Relaxed surfaces of Mn2SiO4 (R-3)

Miller indices refer to the conventional cell with roughly a = 14.3 Å, c = 9.6 Å. A slab's termination, or an adsorbate's site, needn't be the most stable one. Unless it was free, the lattice is the bulk crystal's, which may come from another functional.

A (21-31) slab (36 Mn, 72 O and 18 Si atoms), relaxed in r2SCAN with the first 44 atoms held:
126
Lattice="8.8421 0 0 0.7518 15.1683 0 0 0 26.6814" pbc="T T F"
Mn 1.25 10.388 11.14
Mn 6.399 13.794 11.341
Mn 2.869 7.533 11.451
O 2.369 5.614 11.832
O 5.309 10.198 11.774
O 5.652 0.589 11.857
O 8.255 1.042 12.007
Mn 0.976 2.313 11.978
Mn 7.094 9.286 11.956
O 2.863 11.085 12.136
O 8.468 10.74 12.304
Mn 5.113 4.132 12.432
O 5.85 6.039 12.44
O 2.645 1.282 12.478
Mn 2.441 13.024 12.485
Si 6.827 1.231 12.786
Si 4.051 10.183 12.812
O 3.484 8.668 13.017
O 6.829 12.749 13.006
O 6.559 2.823 13.059
O 0.882 3.906 13.256
Si 2.148 4.943 13.31
Si 8.198 11.941 13.372
O 9.464 12.978 13.425
O 3.787 14.061 13.622
O 3.516 4.135 13.675
O 6.861 8.216 13.664
Si 2.767 0.484 13.895
Si 6.295 6.701 13.869
O 6.949 0.434 14.204
Mn 7.905 3.86 14.196
O 4.495 10.845 14.242
Mn 5.232 12.752 14.249
O 1.878 6.144 14.377
O 7.483 5.799 14.545
O 1.339 0.674 14.675
Mn 3.252 7.598 14.725
Mn 9.369 14.571 14.703
O 3.941 1.127 14.825
O 7.976 11.27 14.85
O 5.037 6.686 14.907
Mn 7.477 9.351 15.23
Mn 3.947 3.09 15.341
Mn 9.095 6.496 15.541
O 3.07 8.375 7.411
O 1.409 1.389 7.528
O 9.042 12.96 7.711
Mn 1.236 14.637 7.696
Mn 3.296 1.713 7.981
O 4.489 3.201 8.048
O 5.714 8.654 7.957
O 8.439 3.361 8.069
Mn 2.133 6.898 8.133
Mn 7.499 9.23 8.305
Mn 2.428 11.637 8.281
O 3.014 13.573 8.293
O 9.069 7.823 8.438
Si 4.206 8.855 8.439
Si 0.39 2.093 8.632
Mn 7.451 4.756 8.849
O 3.919 10.445 8.822
O 7.159 11.184 8.839
O 2.962 5.234 8.921
O 8.347 0.775 9.011
Si 8.427 12.211 9.009
Si 4.328 4.329 9.165
O 5.638 5.324 9.277
O 0.85 11.222 9.427
O 3.517 0.411 9.522
Si 3.619 14.097 9.716
O 4.023 7.962 9.862
O 1.25 2.626 9.96
Si 8.806 7.452 10.01
Mn 5.41 11.216 9.955
O 8.77 5.82 10.093
O 8.042 13.263 10.209
Mn 1.579 4.594 10.277
O 4.785 13.118 10.32
O 7.315 8.056 10.365
Mn 5.601 6.923 10.554
Mn 9.293 14.788 10.625
O 4.227 3.596 10.656
O 2.363 14.092 10.775
O 1.032 8.249 10.951
Mn 4.06 1.606 11.066
Mn 5.533 0.109 15.615
O 0.472 8.635 15.73
O 7.982 2.792 15.906
O 6.118 13.288 16.026
Mn 1.053 2.096 16.056
Mn 4.745 9.961 16.127
O 3.03 8.828 16.316
O 5.56 3.766 16.362
Mn 8.767 12.29 16.405
O 2.303 3.62 16.473
O 1.577 11.065 16.586
Mn 4.933 5.668 16.726
Si 1.539 9.433 16.67
O 9.095 14.258 16.721
O 6.322 8.922 16.82
Si 6.726 2.787 16.965
O 6.076 1.304 17.159
O 0.651 5.66 17.254
O 4.708 11.56 17.405
Si 6.018 12.555 17.516
O 1.246 0.94 17.67
Si 1.918 4.672 17.672
O 3.184 5.701 17.842
O 7.383 11.649 17.761
Mn 2.894 12.127 17.832
O 6.424 6.439 17.859
Si 1.113 14.79 18.05
Si 6.139 8.028 18.243
O 1.275 9.063 18.242
O 7.331 3.311 18.389
Mn 7.915 5.246 18.401
Mn 2.845 7.655 18.376
Mn 8.211 9.986 18.548
O 1.906 13.522 18.612
O 5.857 13.683 18.634
Mn 6.297 0.003 18.7
O 4.631 8.231 18.725
Mn 0.268 2.246 18.986
O 1.304 3.923 18.971
O 8.184 0.327 19.153
O 7.276 8.507 19.269

A (11-20) slab (24 Mn, 48 O and 12 Si atoms), relaxed in r2SCAN with the first 38 atoms held:
84
Lattice="8.8421 0 0 3.4485 8.921 0 0 0 28.5636" pbc="T T F"
Mn 0.498 0.681 11.424
O 6.949 6.723 11.671
O 3.035 5.09 11.884
O 3.941 7.627 11.893
O 2.111 1.764 11.975
O 6.078 3.642 11.959
O 10.181 7.157 11.974
O 4.557 0.812 12.073
O 8.712 4.041 12.22
O 7.716 1.539 12.285
Mn 8.617 6.049 12.598
Mn 6.342 0.093 12.663
Si 7.446 3.102 12.662
Si 3.299 1.287 12.996
Mn 5.566 7.229 13.043
Mn 4.48 4.23 13.054
O 2.733 0.047 13.89
O 3.744 2.544 13.945
O 7.225 3.205 14.281
O 5.066 5.716 14.282
O 8.547 6.377 14.618
O 9.558 8.874 14.674
Mn 6.725 1.692 15.521
Mn 7.81 4.691 15.51
Si 8.992 7.634 15.568
Si 4.844 5.819 15.902
Mn 5.948 8.828 15.901
Mn 3.673 2.872 15.966
O 3.579 4.88 16.343
O 4.575 7.382 16.278
O 7.733 8.109 16.491
O 2.11 1.764 16.59
O 6.213 5.279 16.605
O 10.18 7.157 16.589
O 8.349 1.294 16.67
O 9.255 3.831 16.68
O 5.341 2.198 16.892
Mn 11.792 8.24 17.14
O 3.448 4.35 7.564
O 8.093 0.3 7.658
O 2.414 1.812 7.81
Mn 1.197 0.396 8.295
Si 2.795 3.205 8.484
Mn 3.915 5.937 8.48
O 7.041 2.856 8.639
Si 7.496 1.265 8.811
Mn 8.449 4.19 9.052
O 1.51 3.902 9.304
Mn 9.708 7.484 9.29
O 8.16 6.217 9.386
O 6.181 0.525 9.499
O 6.323 8.255 9.508
O 5.588 5.686 9.562
O 8.859 1.428 9.72
O 3.859 2.851 9.732
O 2.652 6.747 9.773
Mn 4.161 0.872 10.022
Mn 5.667 3.666 9.954
Si 6.72 6.762 10.039
Mn 1.724 3.614 11.31
Si 2.782 6.619 11.406
Si 9.509 2.302 17.158
Mn 10.566 5.307 17.254
Si 5.571 2.158 18.525
Mn 8.133 8.046 18.542
Mn 6.625 5.255 18.609
O 9.638 2.175 18.791
O 8.435 6.066 18.828
O 3.434 7.495 18.843
O 6.7 3.236 19.003
O 5.97 0.665 19.055
O 6.113 8.396 19.065
O 4.13 2.701 19.179
Mn 2.581 1.436 19.279
O 1.943 5.019 19.26
Mn 3.846 4.727 19.515
Si 4.797 7.656 19.752
O 5.251 6.065 19.925
Mn 8.373 2.982 20.084
Si 9.498 5.714 20.078
Mn 11.096 8.524 20.27
O 9.877 7.109 20.751
O 4.201 8.622 20.905
O 8.845 4.569 20.998

A (3-1-21) slab (36 Mn, 72 O and 18 Si atoms), relaxed in r2SCAN with the first 48 atoms held:
126
Lattice="8.8421 0 0 -0.7518 15.1683 0 0 0 26.7174" pbc="T T F"
Mn 0.58 5.222 10.962
Mn 6.37 3.971 11.125
Mn 4.456 1.267 11.176
Mn 0.937 13.329 11.341
Mn 7.866 10.625 11.392
O 5.429 7.441 11.626
Mn 4.814 9.374 11.555
O 2.283 11.807 11.57
O 0.068 1.547 11.694
O 6.275 2.023 11.738
Mn 1.665 2.581 12.384
O 0.587 9.942 12.463
O 6.198 10.466 12.526
Si 7.541 1.401 12.569
Mn 4.895 13.851 12.617
O 3.283 15.066 12.593
Mn 0.197 7.979 12.73
Si 2.015 10.694 12.74
O 1.079 4.471 12.768
O 6.44 5.212 12.753
O 3.19 9.565 12.756
Si 5.996 6.769 12.999
O 6.52 15.014 12.973
O 0.836 14.273 13.128
O 7.254 7.622 13.589
O 1.571 6.881 13.744
Si 2.094 15.126 13.719
O 7.763 2.256 13.949
O 2.402 1.514 13.964
Si 6.075 11.2 13.978
O 4.901 12.33 13.961
Mn 7.893 13.916 13.987
Si 1.301 5.325 14.148
O 4.808 6.828 14.124
Mn 3.195 8.043 14.1
O 1.893 11.429 14.191
Mn 7.177 4.145 14.334
O 7.503 11.953 14.254
O 2.567 4.704 14.98
O -0.068 5.179 15.023
O 5.807 10.087 15.148
O 2.661 14.454 15.091
Mn 3.276 12.521 15.163
Mn 0.225 11.269 15.326
Mn 7.153 8.565 15.377
Mn 4.386 5.459 15.541
Mn 2.472 2.755 15.592
Mn 8.262 1.504 15.755
O 2.56 0.128 7.331
O 7.187 3.908 7.389
O 5.225 9.226 7.412
Mn 2.156 1.968 7.516
O 2.554 9.897 7.841
Mn 7.581 5.739 7.88
Mn 5.218 3.144 8.059
O 3.245 3.439 8.225
Mn 1.563 8.324 8.233
O 0.39 2.195 8.405
O -0.076 7.297 8.357
Si 3.96 9.303 8.386
Mn 6.493 10.297 8.369
Si 7.852 3.001 8.616
O 3.515 13.55 8.658
Si 2.471 14.778 8.7
O 6.629 1.949 8.831
O 3.453 7.821 8.94
O 6.893 12.077 8.861
Mn 5.231 15.069 8.991
O 4.232 0.848 9.223
O 6.518 6.773 9.217
O 7.031 14.595 9.598
Si 7.806 7.666 9.686
O 4.473 10.195 9.712
Si 3.263 3.965 9.808
O 8.017 4.097 9.841
O 4.866 4.422 9.846
O 7.585 9.254 9.848
Mn 0.464 0.678 9.887
Mn 4.61 6.581 9.942
O 1.314 14.623 9.857
Mn 3.663 12.05 9.999
O 2.366 5.249 10.063
Si 6.805 13.051 10.108
O 5.303 13.082 10.79
O 3.047 2.77 10.9
O -0.252 7.057 10.974
O 7.913 12.64 11.232
O 0.177 9.254 15.484
O -0.499 14.838 15.743
O 5.795 3.956 15.817
O 2.788 8.812 15.927
Si 1.286 8.844 16.609
O 6.476 1.478 16.654
Mn 4.427 9.845 16.719
Mn 4.233 0.146 16.775
Mn 8.379 6.049 16.83
O 3.976 2.305 16.871
O 0.825 2.629 16.878
Si 5.58 2.761 16.909
O 6.776 7.272 16.86
O 0.506 12.641 16.869
O 3.618 11.7 17.005
Si 0.285 14.229 17.031
O 1.059 7.301 17.12
O 4.61 5.879 17.494
O 1.573 15.122 17.501
Mn 2.859 6.827 17.726
O 4.638 14.074 17.777
O 2.213 4.778 17.885
O 1.197 9.819 17.855
Si 5.619 7.116 18.017
Si 0.99 3.726 18.101
O 4.575 8.345 18.059
O 8.452 4.531 18.312
Mn 1.598 11.599 18.349
Si 4.131 12.592 18.331
O -0.675 14.599 18.359
O 5.598 3.288 18.493
Mn 6.528 13.571 18.483
Mn 3.625 3.585 18.657
Mn 1.261 0.989 18.836
O 5.537 11.998 18.875
Mn 6.687 4.759 19.202
O 1.656 2.819 19.329
O 2.866 12.669 19.306
O 6.283 6.598 19.386

A (10-11) slab (24 Mn, 48 O and 12 Si atoms), relaxed in r2SCAN with the first 47 atoms held:
84
Lattice="8.8421 0 0 -2.6968 8.4208 0 0 0 31.145" pbc="T T F"
O 6.015 0.194 11.455
O 2.956 3.385 11.482
O 5.558 3.703 11.839
O 1.831 6.424 11.838
Mn -0.913 8.008 12.057
O 0.338 1.034 12.166
O -0.052 3.676 12.366
Mn 7.122 4.818 12.448
Si 4.13 3.478 12.608
Si 0.07 2.277 13.197
Mn 5.921 0.937 13.358
O 4.253 2.08 13.439
O 3.862 4.721 13.639
Mn 2.417 6.169 13.749
O 7.484 2.053 13.967
O -0.327 7.753 13.968
O 1.245 2.37 14.323
O 7.027 5.562 14.35
Mn 2.869 1.185 14.595
O 3.154 7.818 14.707
O 0.82 5.551 14.827
Si -0.549 6.434 14.914
Mn 5.208 5.053 15.142
Mn 1.25 3.815 15.75
Mn 7.094 2.453 15.907
O 5.309 3.334 16.205
Si 3.598 7.679 16.276
O 4.786 6.56 16.412
O -0.819 6.942 16.438
O 3.484 1.388 16.519
O 6.861 0.673 16.854
O -0.374 3.539 16.934
O 2.863 3.922 16.96
Si 4.051 2.802 17.096
O 2.34 7.147 17.167
Mn 0.555 8.029 17.465
Mn 6.399 6.666 17.623
Mn 2.441 5.428 18.23
Si -0.644 4.047 18.459
O 6.829 4.93 18.545
O 4.495 2.663 18.666
Mn 7.477 0.875 18.777
O 0.622 4.919 19.022
O -2.438 8.111 19.049
O 2.862 0.007 19.405
O -0.866 2.728 19.405
Mn 5.232 4.312 19.623
O 0.125 2.113 7.289
Mn 0.761 0.316 7.866
O -0.984 6.988 8.388
Mn 0.803 6.181 8.556
Si 0.223 2.728 8.766
O 6 5.118 9.006
O 0.726 4.255 9.124
O 2.217 7.234 9.336
O 5.698 7.786 9.324
O 1.34 1.685 9.408
Si 6.669 6.489 9.46
O 7.688 2.434 9.628
Mn 6.099 3.48 9.92
Mn 3.002 1.879 10.275
Mn 7.809 0.674 10.665
Si 2.091 7.709 10.856
O 3.425 0.189 11.046
O -1.552 6.347 11.006
Mn 1.299 4.581 11.126
O 3.901 5.87 19.619
O 6.051 0.109 20.071
Mn 4.293 1.305 20.224
Si -1.314 8.414 20.2
Mn 0.325 6.206 20.554
Si 3.435 6.986 20.717
O 1.256 1.382 20.973
O 6.443 4.288 21.168
O -1.292 7.124 21.228
Mn -0.138 2.656 21.27
O 2.007 6.646 21.339
O 4.526 7.242 21.928
O 5.064 2.1 21.984
Mn 6.589 0.677 22.305
Mn 6.145 6.049 22.339
Si 6.051 3.35 22.469
O 7.428 2.433 22.764
O 5.676 4.475 23.529
